Relaxed structures from a DFT study of these cases:
- a Ga dangling bond (backed by three N) with added F near the interface of Al2SiO5 on GaN(0001)
- a Ga dangling bond (backed by three N) near the interface of Al2SiO5 on GaN(0001)

They can include metastable forms and reference structures, such as a clean host or a free molecule. Learned potentials proposed many of the starting structures, and made any amorphous part.

A periodic cell (Al30FGa75H4N75O76Si15, charge +3), relaxed in r2SCAN:
276
Lattice="11.4785 0 0 -0.4415 11.47 0 0.5053 -0.5656 23.5528" pbc="T T T"
N 3.575 0.925 0.006
N 2.685 3.97 0.049
N 8.056 5.577 0.043
N 10.276 7.858 0.037
N 7.228 8.619 0.019
N 0.987 10.14 0.018
N 9.379 10.869 0.043
N 0.46 1.672 0.051
Ga 8.433 0.691 0.406
Ga 5.365 1.496 0.464
Ga 7.522 3.771 0.458
Ga 4.486 4.528 0.543
Ga 9.864 6.021 0.538
Ga 3.627 7.542 0.491
Ga 5.831 9.832 0.524
Ga 2.245 2.202 0.644
Ga 10.7 3.031 0.572
Ga 1.415 5.312 0.561
Ga 6.677 6.848 0.587
Ga 0.578 8.339 0.62
Ga 2.808 10.554 0.553
Ga 8.926 9.08 0.686
Ga -0.336 11.374 0.675
N 8.447 0.661 2.439
N 5.378 1.448 2.465
N 7.558 3.768 2.476
N 4.492 4.506 2.534
N 1.436 5.314 2.532
N 9.802 6.064 2.52
N 3.612 7.57 2.507
N 5.832 9.88 2.508
N 2.74 10.626 2.535
N 2.285 2.201 2.585
N 10.677 3 2.62
N 6.712 6.817 2.564
N 0.551 8.343 2.567
N 8.932 9.11 2.618
N -0.363 11.376 2.607
Ga 8.869 2.466 2.774
Ga 6.679 0.18 3.123
Ga 5.796 3.229 3.115
Ga 11.153 4.847 3.103
Ga 8.038 5.547 3.126
Ga 4.932 6.297 3.135
Ga 4.061 9.345 3.138
Ga 3.625 0.924 3.17
Ga 0.541 1.676 3.172
Ga 2.735 4.007 3.153
Ga 1.885 7.083 3.19
Ga 10.266 7.835 3.189
Ga 7.142 8.6 3.169
Ga 0.995 10.118 3.212
Ga 9.344 10.894 3.183
F 8.796 2.415 4.99
N 6.672 0.174 5.103
N 3.596 0.94 5.147
N 5.804 3.217 5.096
N 2.717 3.988 5.133
N 11.17 4.867 5.075
N 8.059 5.515 5.112
N 4.942 6.287 5.113
N 1.872 7.097 5.145
N 7.15 8.6 5.139
N 4.041 9.359 5.116
N 0.497 1.706 5.152
N 10.266 7.84 5.151
N 0.958 10.15 5.178
N 9.359 10.899 5.151
Ga 10.771 3.108 5.445
Ga 11.555 -0.075 5.849
Ga 5.351 1.447 5.777
Ga 2.295 2.219 5.811
Ga 7.405 3.89 5.812
Ga 4.469 4.522 5.755
Ga 1.477 5.326 5.769
Ga 9.815 6.069 5.76
Ga 6.691 6.819 5.751
Ga 3.643 7.578 5.777
Ga 0.555 8.359 5.811
Ga 8.924 9.069 5.782
Ga 5.779 9.826 5.772
Ga 2.733 10.621 5.814
Ga 8.372 0.405 5.86
N 10.165 2.783 7.243
N 8.396 0.531 7.743
N 5.365 1.441 7.723
N 7.568 3.7 7.699
N 4.504 4.499 7.709
N 1.552 5.358 7.71
N 9.858 6.024 7.699
N 6.731 6.757 7.7
N 3.685 7.567 7.722
N 8.929 9.074 7.736
N 5.802 9.813 7.722
N 11.546 -0.09 7.819
N 2.301 2.201 7.793
N 0.572 8.354 7.769
N 2.736 10.606 7.786
N 11.134 3.109 7.986
Ga 8.083 5.516 8.328
Ga 6.619 0.106 8.379
Ga 3.644 0.893 8.441
Ga 8.664 2.281 8.406
Ga 5.759 3.224 8.397
Ga 2.765 4.014 8.421
Ga 11.322 5.016 8.409
Ga 4.959 6.269 8.404
Ga 1.952 7.114 8.403
Ga 10.278 7.833 8.371
Ga 7.15 8.548 8.364
Ga 4.062 9.31 8.439
Ga 0.99 10.109 8.495
Ga 9.348 10.814 8.482
Ga 0.678 1.537 8.612
N 8.088 5.516 10.231
N 6.705 0.199 10.277
N 8.953 2.439 10.292
N 5.819 3.242 10.32
N 11.193 4.752 10.305
N 1.905 7.039 10.325
N 10.309 7.79 10.296
N 7.144 8.541 10.295
N 3.644 0.894 10.399
N 2.753 3.991 10.379
N 4.946 6.239 10.355
N 4.07 9.278 10.383
N 9.318 10.823 10.438
N 0.547 1.629 10.492
N 0.982 10.144 10.498
Ga 7.606 3.771 10.868
Ga 9.831 6.028 10.882
Ga 6.722 6.752 10.904
Ga 5.84 9.845 10.924
Ga 8.432 0.657 11.011
Ga 5.409 1.437 10.976
Ga 2.333 2.201 10.97
Ga 10.716 2.981 10.967
Ga 1.468 5.294 11.019
Ga 0.585 8.295 10.965
Ga 8.901 8.978 11.033
Ga 4.517 4.501 11.09
Ga 3.646 7.505 11.133
Ga 2.819 10.561 11.149
Ga 11.493 -0.129 11.15
H 9.006 8.594 12.502
O 6.072 10.365 12.6
O 7.605 3.801 12.7
O 9.802 5.658 12.701
O 6.848 6.371 12.679
O 8.378 1.071 12.845
O 5.474 1.801 12.814
O 2.254 2.101 12.804
O 0.955 8.163 12.755
O 11.1 3.142 12.862
O 4.182 4.144 12.936
O 1.182 5.43 12.888
O 3.567 7.03 12.892
O 3.342 10.389 12.893
O 11.1 0.34 12.958
Al 7.133 2.24 13.429
Al 0.62 1.775 13.545
Al 11.128 4.806 13.528
Al 8.205 5.411 13.531
Al 3.89 2.215 13.65
Al 2.17 6.619 13.833
Al 9.516 0.158 13.932
O 8.158 10.069 14.034
Si 6.469 10.068 14.103
Si 0.56 8.804 14.19
Al 6.358 7.026 14.291
O 1.343 10.19 14.428
Si 2.889 10.759 14.39
Si 4.296 4.742 14.478
O 10.499 8.857 14.476
O 3.479 0.854 14.647
O 8.132 7.009 14.622
O 5.935 8.636 14.591
O 8.834 4.442 14.864
O 5.585 5.575 14.857
Al 8.848 8.605 14.88
O 7.132 2.412 15.089
O 2.966 5.491 15.122
O 1.177 7.533 15.087
O 6.483 -0.283 15.151
O 0.793 1.768 15.214
O 4.104 3.23 15.161
O 11.22 5.247 15.291
O 9.742 0.768 15.49
O 3.565 10.249 15.849
Si 9.788 4.759 16.061
Al 0.105 6.767 16.443
O 8.626 9.204 16.447
Al 5.622 -0.377 16.647
Al 1.079 0.869 16.601
Si 6.697 2.448 16.584
Al 3.668 2.404 16.794
O 5.335 1.526 16.851
O 10.122 3.405 16.94
O 0.76 10.613 16.873
Al 9.514 1.366 17.041
O 1.765 3.527 17.048
Al 2.778 5.05 17.002
O 9.691 6.132 16.957
O 6.639 3.906 17.221
O 2.711 0.994 17.312
O 1.459 6.192 17.435
O 11.157 8.174 17.384
Al 2.66 10.649 17.389
O 7.797 1.618 17.533
O 3.888 6.623 17.697
O 6.702 6.81 17.718
Al 0.243 3.263 17.799
O 4.032 3.903 17.757
Si 8.14 9.704 17.848
O 6.529 10.134 17.75
O 11.313 1.406 17.924
Si 0.391 9.446 17.959
O 9.367 -0.277 18.242
Al 8.423 6.758 18.221
O 2.024 9.077 18.183
O 4.212 10.822 18.209
Al 2.409 7.352 18.439
Si 5.317 6.919 18.516
Al 5.589 4.106 18.587
O 8.421 8.457 18.86
Al 5.434 10.078 19.206
O 11.248 10.194 19.215
Al 10.749 0.14 19.266
O 11.324 4.098 19.297
O 8.808 5.323 19.267
O 4.953 8.315 19.294
Al 7.534 1.719 19.369
O 9.151 2.547 19.483
O 5.4 5.602 19.546
O 6.208 2.825 19.634
Si 9.716 4.104 19.699
O 7.082 0.078 19.939
O 2.053 6.987 20.042
O 10.665 0.897 20.921
O 5.343 10.036 21.075
O 1.749 -0.36 21.294
O 1.404 2.565 21.276
O 10.052 3.833 21.334
O 2.317 4.73 21.264
O 9.377 7.302 21.284
O 6.351 7.499 21.334
O 2.927 9.05 21.347
O 8.043 9.883 21.345
O 7.638 1.942 21.359
O 4.593 2.593 21.389
Al 0.44 4.235 21.436
O 0.268 6.03 21.45
O 0.221 8.662 21.433
Al 9.411 2.141 21.517
Si 6.218 2.924 21.472
O 6.687 4.465 21.501
Al 5.67 5.873 21.468
Si 2.417 6.357 21.465
O 4.049 6.674 21.488
Al 4.606 8.434 21.471
Si 6.743 10.816 21.453
Al 7.926 8.155 21.647
Al 0.824 0.994 21.734
Al 3.036 3.206 21.744
Si 10.867 7.326 21.823
Si 1.516 9.596 21.784
H 4.033 0.36 22.537
H 8.521 5.034 22.574
H 9.901 10.211 22.577
N 7.157 -0.342 23.24
N 2.306 6.53 23.343
N 6.281 2.691 23.404
N 9.444 1.938 23.453
N 11.685 4.184 23.472
N 5.465 5.721 23.516
N 4.618 8.742 23.47

A periodic cell (Al30FGa75H4N75O76Si15, charge +3), relaxed in r2SCAN:
276
Lattice="11.4785 0 0 -0.4415 11.47 0 0.5053 -0.5656 23.5528" pbc="T T T"
N 3.618 0.897 0
N 10.285 7.851 0.048
N 7.235 8.597 0.003
N 1.005 10.128 0.044
N 0.435 1.672 0.121
N 2.674 3.943 0.088
N 8.065 5.556 0.06
N 9.373 10.86 0.05
Ga 8.456 0.718 0.459
Ga 5.424 1.479 0.461
Ga 2.257 2.147 0.55
Ga 7.539 3.747 0.509
Ga 4.498 4.509 0.534
Ga 3.633 7.523 0.482
Ga 5.855 9.819 0.52
Ga 2.84 10.525 0.543
Ga 10.613 3.062 0.553
Ga 1.391 5.298 0.572
Ga 9.862 6.019 0.573
Ga 6.686 6.828 0.576
Ga 0.583 8.324 0.636
Ga 8.922 9.064 0.683
Ga -0.347 11.334 0.662
N 5.55 1.425 2.447
N 8.524 0.685 2.466
N 2.605 1.963 2.549
N 10.499 3.095 2.529
N 7.535 3.78 2.491
N 4.508 4.498 2.528
N 9.813 6.066 2.549
N 6.724 6.811 2.548
N 3.607 7.538 2.513
N 5.856 9.865 2.51
N 2.786 10.6 2.533
N 1.384 5.323 2.556
N 0.552 8.374 2.582
N 8.931 9.078 2.611
N 11.092 11.343 2.623
Ga 0.047 1.678 3.021
Ga 6.806 0.137 3.16
Ga 3.981 0.735 3.236
Ga 8.766 2.494 3.155
Ga 5.819 3.226 3.159
Ga 11.103 4.813 3.203
Ga 8.038 5.541 3.163
Ga 4.979 6.318 3.152
Ga 1.864 7.123 3.22
Ga 10.268 7.828 3.217
Ga 7.151 8.574 3.188
Ga 4.107 9.29 3.161
Ga 1.031 10.139 3.232
Ga 9.308 10.834 3.221
Ga 2.816 4.364 3.29
N 1.808 2.109 3.51
N 6.76 0.155 5.122
N 3.752 0.866 5.144
N 8.875 2.456 5.115
N 5.816 3.223 5.116
N 11.144 4.75 5.145
N 8.049 5.522 5.127
N 4.955 6.293 5.113
N 7.15 8.578 5.141
N 4.076 9.332 5.127
N 2.768 4.066 5.165
N 1.867 7.058 5.165
N 10.274 7.837 5.168
N 1.003 10.14 5.178
N 9.348 10.859 5.165
F 0.195 1.602 5.295
Ga 2.545 2.237 5.694
Ga 8.488 0.671 5.826
Ga 5.483 1.438 5.817
Ga 7.556 3.757 5.782
Ga 4.564 4.544 5.816
Ga 1.407 5.297 5.844
Ga 9.798 6.067 5.787
Ga 6.71 6.798 5.779
Ga 3.649 7.558 5.807
Ga 0.564 8.318 5.841
Ga 8.89 9.057 5.815
Ga 5.832 9.847 5.798
Ga 10.465 3.144 5.885
Ga 2.783 10.585 5.853
Ga 11.052 11.121 5.943
N 2.292 2.186 7.643
N 5.392 1.457 7.736
N 10.677 2.979 7.747
N 7.598 3.727 7.721
N 4.502 4.503 7.736
N 9.828 6.032 7.715
N 6.698 6.786 7.718
N 3.641 7.552 7.742
N 5.824 9.858 7.741
N 11.556 -0.12 7.816
N 8.499 0.678 7.755
N 1.423 5.271 7.755
N 0.566 8.354 7.78
N 8.925 9.083 7.754
N 2.747 10.6 7.789
Ga 8.046 5.53 8.333
Ga 6.713 0.177 8.373
Ga 3.64 0.912 8.4
Ga 0.526 1.691 8.369
Ga 8.909 2.459 8.425
Ga 5.822 3.243 8.398
Ga 2.743 3.992 8.387
Ga 11.145 4.772 8.405
Ga 4.941 6.278 8.432
Ga 1.892 7.056 8.421
Ga 10.271 7.817 8.391
Ga 7.146 8.565 8.386
Ga 4.075 9.312 8.451
Ga 1.004 10.117 8.52
Ga 9.321 10.847 8.479
N 8.07 5.54 10.245
N 6.705 0.215 10.278
N 0.5 1.686 10.319
N 5.811 3.26 10.323
N 2.732 3.989 10.342
N 11.16 4.748 10.325
N 1.891 7.044 10.337
N 10.302 7.804 10.313
N 7.137 8.557 10.311
N 3.629 0.912 10.355
N 8.941 2.478 10.357
N 4.931 6.251 10.372
N 4.064 9.289 10.389
N 9.302 10.843 10.429
N 0.975 10.161 10.499
Ga 5.396 1.457 10.95
Ga 2.28 2.194 10.892
Ga 7.593 3.792 10.886
Ga 9.822 6.034 10.89
Ga 6.711 6.767 10.918
Ga 5.838 9.869 10.921
Ga 8.427 0.698 10.999
Ga 10.697 2.995 10.998
Ga 1.429 5.289 10.987
Ga 0.575 8.309 10.976
Ga 8.899 9.001 11.037
Ga 11.484 -0.067 11.065
Ga 4.492 4.499 11.066
Ga 3.633 7.515 11.142
Ga 2.814 10.587 11.132
H 9.01 8.622 12.508
O 6.039 10.354 12.612
O 2.232 2.067 12.74
O 7.567 3.821 12.722
O 9.786 5.662 12.719
O 6.836 6.393 12.692
O 8.353 1.074 12.848
O 5.45 1.807 12.799
O 0.961 8.179 12.768
O 11.094 0.372 12.901
O 11.108 3.148 12.88
O 4.142 4.154 12.918
O 1.177 5.445 12.874
O 3.563 7.06 12.908
O 3.317 10.448 12.884
Al 7.109 2.245 13.423
Al 0.62 1.773 13.533
Al 11.131 4.821 13.52
Al 8.188 5.418 13.541
Al 3.861 2.232 13.61
Al 2.149 6.644 13.817
Al 9.513 0.168 13.901
O 8.15 10.08 14.037
Si 6.461 10.075 14.108
Si 0.553 8.824 14.199
Al 6.343 7.039 14.299
O 1.336 10.21 14.442
Si 2.874 10.796 14.385
Si 4.272 4.758 14.458
O 10.492 8.88 14.483
O 8.12 7.017 14.633
O 5.936 8.65 14.626
O 3.458 0.894 14.656
O 8.79 4.456 14.893
O 5.558 5.587 14.854
Al 8.838 8.613 14.87
O 7.132 2.404 15.087
O 4.093 3.241 15.137
O 2.939 5.497 15.112
O 1.162 7.547 15.095
O 6.485 -0.271 15.156
O 0.798 1.76 15.201
O 11.202 5.255 15.288
O 9.754 0.761 15.469
O 3.56 10.279 15.844
Si 9.775 4.769 16.061
Al 0.091 6.778 16.444
O 8.625 9.178 16.454
Al 5.617 -0.38 16.641
Al 1.079 0.88 16.599
Si 6.698 2.447 16.579
Al 3.679 2.388 16.747
O 5.337 1.523 16.849
O 0.756 10.623 16.888
Al 9.508 1.347 17.019
O 10.104 3.417 16.952
O 1.727 3.534 17.037
Al 2.75 5.039 16.975
O 9.693 6.143 16.965
O 6.633 3.898 17.231
O 2.709 1.004 17.315
O 1.449 6.195 17.433
O 11.158 8.179 17.41
Al 2.658 10.659 17.389
O 7.799 1.615 17.533
O 4.011 3.893 17.73
O 3.885 6.633 17.693
O 6.694 6.81 17.733
O 6.527 10.122 17.749
Al 11.698 3.271 17.799
Si 8.138 9.694 17.846
O 11.298 1.411 17.921
Si 0.395 9.454 17.972
O 9.373 -0.288 18.229
Al 8.419 6.764 18.212
O 2.029 9.083 18.187
O 4.214 10.818 18.212
Al 2.403 7.352 18.427
Si 5.305 6.914 18.52
Al 5.558 4.092 18.576
O 8.415 8.455 18.874
Al 5.44 10.074 19.206
O 11.268 10.208 19.237
Al 10.748 0.142 19.256
O 11.318 4.091 19.317
O 8.801 5.333 19.269
O 4.949 8.308 19.32
Al 7.513 1.714 19.361
O 9.125 2.557 19.509
O 5.374 5.588 19.545
O 6.173 2.81 19.635
Si 9.703 4.113 19.703
O 7.104 0.06 19.932
O 2.071 6.996 20.041
O 10.654 0.9 20.916
O 5.361 10.031 21.084
O 1.389 2.556 21.32
O 10.037 3.848 21.34
O 2.318 4.718 21.272
O 9.399 7.283 21.287
O 6.357 7.477 21.328
O 8.063 9.863 21.342
O 1.741 -0.348 21.362
O 7.607 1.922 21.352
O 4.581 2.587 21.422
Al 0.424 4.236 21.434
Al 4.618 8.421 21.448
O 2.94 9.069 21.365
Al 9.381 2.147 21.492
Si 6.212 2.914 21.472
O 6.681 4.453 21.498
Al 5.662 5.858 21.454
O 0.313 6.043 21.459
Si 2.399 6.349 21.464
O 4.039 6.668 21.506
O 0.231 8.665 21.455
Si 6.77 10.804 21.451
Al 7.936 8.134 21.627
Al 0.784 0.993 21.764
Al 3.025 3.201 21.755
Si 10.882 7.323 21.835
Si 1.525 9.597 21.803
H 4.11 0.317 22.529
H 8.548 4.997 22.591
H 9.866 10.21 22.583
N 7.191 -0.36 23.243
N 9.424 1.929 23.401
N 6.292 2.682 23.415
N 2.308 6.512 23.363
N 11.675 4.19 23.464
N 5.466 5.699 23.516
N 4.641 8.719 23.469

A periodic cell (Al30FGa75H4N75O76Si15, charge +1), relaxed in r2SCAN:
276
Lattice="11.4785 0 0 -0.4415 11.47 0 0.5053 -0.5656 23.5528" pbc="T T T"
N 7.223 8.603 0.016
N 1 10.12 0.027
N 9.347 10.855 0.024
N 3.579 0.935 0.062
N 0.458 1.661 0.126
N 2.69 3.949 0.112
N 8.074 5.557 0.065
N 10.284 7.847 0.056
Ga 8.441 0.718 0.469
Ga 5.395 1.495 0.489
Ga 7.552 3.743 0.522
Ga 3.635 7.535 0.518
Ga 5.839 9.829 0.542
Ga 10.631 3.031 0.582
Ga 4.514 4.527 0.567
Ga 1.412 5.296 0.621
Ga 9.873 6.01 0.602
Ga 6.689 6.827 0.599
Ga 2.819 10.555 0.58
Ga -0.368 11.321 0.64
Ga 0.588 8.324 0.655
Ga 8.918 9.063 0.695
Ga 2.246 2.193 0.751
N 8.482 0.677 2.466
N 5.483 1.444 2.461
N 10.55 3.03 2.531
N 7.567 3.768 2.494
N 4.565 4.555 2.529
N 3.615 7.562 2.523
N 5.842 9.874 2.518
N 2.758 10.627 2.548
N 1.42 5.304 2.578
N 9.838 6.036 2.567
N 6.735 6.814 2.559
N 0.565 8.357 2.593
N 8.919 9.052 2.616
N 11.027 11.267 2.559
N 2.569 2.285 2.705
Ga 0.132 1.595 3.039
Ga 6.741 0.166 3.164
Ga 3.782 0.871 3.214
Ga 8.805 2.478 3.155
Ga 5.822 3.242 3.151
Ga 2.828 4.126 3.203
Ga 11.15 4.759 3.205
Ga 8.05 5.536 3.168
Ga 4.973 6.32 3.164
Ga 1.882 7.081 3.224
Ga 10.281 7.814 3.218
Ga 7.137 8.577 3.193
Ga 4.075 9.333 3.169
Ga 1.004 10.161 3.231
Ga 9.277 10.821 3.209
N 1.671 1.882 3.865
N 6.776 0.161 5.128
N 8.881 2.462 5.12
N 5.84 3.239 5.115
N 8.064 5.53 5.135
N 4.978 6.317 5.125
N 7.15 8.585 5.148
N 4.077 9.343 5.136
N 3.803 0.878 5.168
N 2.827 4.096 5.151
N 11.158 4.748 5.155
N 1.878 7.064 5.173
N 10.281 7.836 5.173
N 1.001 10.135 5.185
N 9.344 10.842 5.162
F 0.056 1.538 5.562
Ga 2.482 2.241 5.59
Ga 8.502 0.673 5.814
Ga 5.49 1.452 5.802
Ga 7.567 3.76 5.773
Ga 4.564 4.553 5.79
Ga 1.456 5.274 5.803
Ga 9.822 6.061 5.779
Ga 6.72 6.804 5.776
Ga 3.658 7.567 5.797
Ga 0.579 8.319 5.831
Ga 8.893 9.055 5.806
Ga 5.832 9.862 5.789
Ga 2.788 10.625 5.827
Ga 10.478 3.142 5.891
Ga 11.05 11.106 5.952
N 2.281 2.188 7.618
N 5.405 1.467 7.739
N 7.606 3.734 7.723
N 4.514 4.511 7.732
N 1.432 5.273 7.741
N 9.835 6.04 7.719
N 6.708 6.791 7.724
N 3.65 7.559 7.742
N 5.83 9.865 7.742
N 11.555 -0.141 7.842
N 8.508 0.681 7.757
N 10.67 2.998 7.772
N 0.573 8.352 7.783
N 8.927 9.083 7.756
N 2.748 10.606 7.784
Ga 0.528 1.691 8.343
Ga 2.747 3.98 8.344
Ga 8.056 5.535 8.324
Ga 6.718 0.187 8.362
Ga 3.633 0.931 8.359
Ga 8.913 2.466 8.419
Ga 5.827 3.252 8.38
Ga 11.158 4.78 8.392
Ga 4.945 6.279 8.416
Ga 1.9 7.051 8.4
Ga 10.279 7.822 8.38
Ga 7.148 8.571 8.376
Ga 4.075 9.323 8.432
Ga 1.012 10.116 8.512
Ga 9.324 10.847 8.478
N 8.077 5.544 10.245
N 6.71 0.22 10.278
N 3.632 0.917 10.339
N 0.501 1.685 10.316
N 5.817 3.265 10.317
N 2.737 3.988 10.324
N 11.167 4.755 10.325
N 1.899 7.046 10.329
N 10.308 7.809 10.313
N 7.141 8.561 10.31
N 8.942 2.481 10.36
N 4.936 6.255 10.368
N 4.069 9.294 10.381
N 9.3 10.843 10.438
N 0.982 10.161 10.505
Ga 5.395 1.463 10.929
Ga 2.283 2.195 10.87
Ga 7.595 3.795 10.875
Ga 9.83 6.038 10.878
Ga 6.715 6.771 10.906
Ga 5.841 9.875 10.908
Ga 8.429 0.703 10.994
Ga 10.704 2.997 10.978
Ga 4.491 4.5 11.04
Ga 1.441 5.288 10.964
Ga 0.585 8.31 10.964
Ga 8.902 9 11.034
Ga 11.487 -0.066 11.051
Ga 3.64 7.521 11.127
Ga 2.82 10.596 11.111
H 9 8.605 12.504
O 6.022 10.342 12.611
O 2.232 2.076 12.729
O 7.565 3.829 12.717
O 9.792 5.668 12.716
O 6.843 6.406 12.688
O 5.447 1.812 12.789
O 0.964 8.165 12.768
O 11.089 0.375 12.898
O 8.345 1.081 12.85
O 11.108 3.151 12.876
O 4.145 4.161 12.907
O 1.19 5.444 12.863
O 3.569 7.077 12.902
O 3.313 10.454 12.873
Al 7.101 2.255 13.416
Al 0.62 1.774 13.516
Al 11.144 4.824 13.497
Al 8.189 5.425 13.526
Al 3.86 2.238 13.597
Al 2.149 6.657 13.797
Al 9.51 0.178 13.896
O 8.145 10.089 14.02
Si 6.457 10.078 14.102
Si 0.553 8.821 14.193
Al 6.349 7.043 14.295
Si 4.271 4.763 14.444
O 1.336 10.208 14.43
Si 2.874 10.8 14.373
O 10.492 8.892 14.472
O 3.455 0.898 14.645
O 8.126 7.029 14.632
O 5.943 8.652 14.634
O 5.557 5.593 14.844
O 8.76 4.467 14.891
Al 8.837 8.628 14.86
O 7.111 2.406 15.083
O 4.085 3.249 15.128
O 2.944 5.51 15.1
O 1.154 7.543 15.093
O 6.48 -0.271 15.154
O 0.791 1.735 15.187
O 11.198 5.241 15.271
O 9.741 0.753 15.473
O 3.556 10.279 15.832
Si 9.768 4.754 16.042
Al 0.093 6.759 16.442
O 8.634 9.226 16.433
Al 5.614 -0.371 16.642
Al 1.063 0.838 16.577
Si 6.677 2.446 16.578
Al 3.636 2.399 16.743
O 5.312 1.526 16.84
O 10.107 3.379 16.889
O 0.756 10.587 16.87
Al 9.497 1.362 17.019
O 1.759 3.518 16.982
Al 2.771 5.046 16.965
O 9.7 6.119 16.96
O 6.615 3.898 17.226
O 2.691 0.984 17.299
O 1.457 6.183 17.424
O 11.154 8.157 17.408
Al 2.656 10.642 17.381
O 7.78 1.612 17.527
Al 11.714 3.25 17.734
O 4.007 3.891 17.735
O 3.888 6.618 17.682
O 6.706 6.794 17.725
O 6.531 10.13 17.75
Si 8.144 9.703 17.839
O 11.308 1.396 17.895
Si 0.391 9.432 17.97
O 9.369 -0.278 18.24
Al 8.427 6.744 18.221
O 2.026 9.063 18.185
O 4.21 10.811 18.203
Al 2.41 7.332 18.441
Si 5.314 6.906 18.512
Al 5.554 4.086 18.587
O 8.433 8.448 18.84
O 11.32 4.094 19.212
Al 5.437 10.068 19.205
O 11.258 10.202 19.218
Al 10.755 0.149 19.26
O 8.818 5.316 19.268
O 4.954 8.307 19.277
Al 7.52 1.722 19.374
O 9.148 2.543 19.471
O 5.376 5.589 19.541
O 6.177 2.811 19.632
Si 9.743 4.096 19.674
O 7.083 0.07 19.942
O 2.064 6.954 20.043
O 10.678 0.899 20.916
O 5.345 10.024 21.073
O 1.735 -0.365 21.335
O 7.634 1.949 21.336
O 1.401 2.558 21.337
O 10.092 3.822 21.306
O 2.326 4.712 21.31
O 9.388 7.296 21.295
O 6.349 7.49 21.323
O 2.928 9.05 21.335
O 8.038 9.859 21.328
O 4.591 2.595 21.42
O 0.23 8.646 21.442
Al 9.408 2.139 21.504
Si 6.221 2.923 21.498
Al 0.449 4.229 21.534
O 6.686 4.465 21.489
Al 5.664 5.868 21.481
O 0.286 6.023 21.463
Si 2.414 6.343 21.484
O 4.044 6.675 21.497
Al 4.605 8.431 21.494
Si 6.748 10.804 21.46
Al 7.924 8.137 21.66
Al 0.816 0.989 21.787
Al 3.038 3.191 21.81
Si 10.874 7.313 21.847
Si 1.522 9.584 21.8
H 4.018 0.398 22.595
H 8.555 5.007 22.596
H 9.813 10.202 22.559
N 7.169 -0.348 23.24
N 9.435 1.926 23.401
N 6.303 2.691 23.408
N 2.312 6.515 23.367
N 11.687 4.178 23.496
N 5.471 5.72 23.508
N 4.621 8.738 23.478
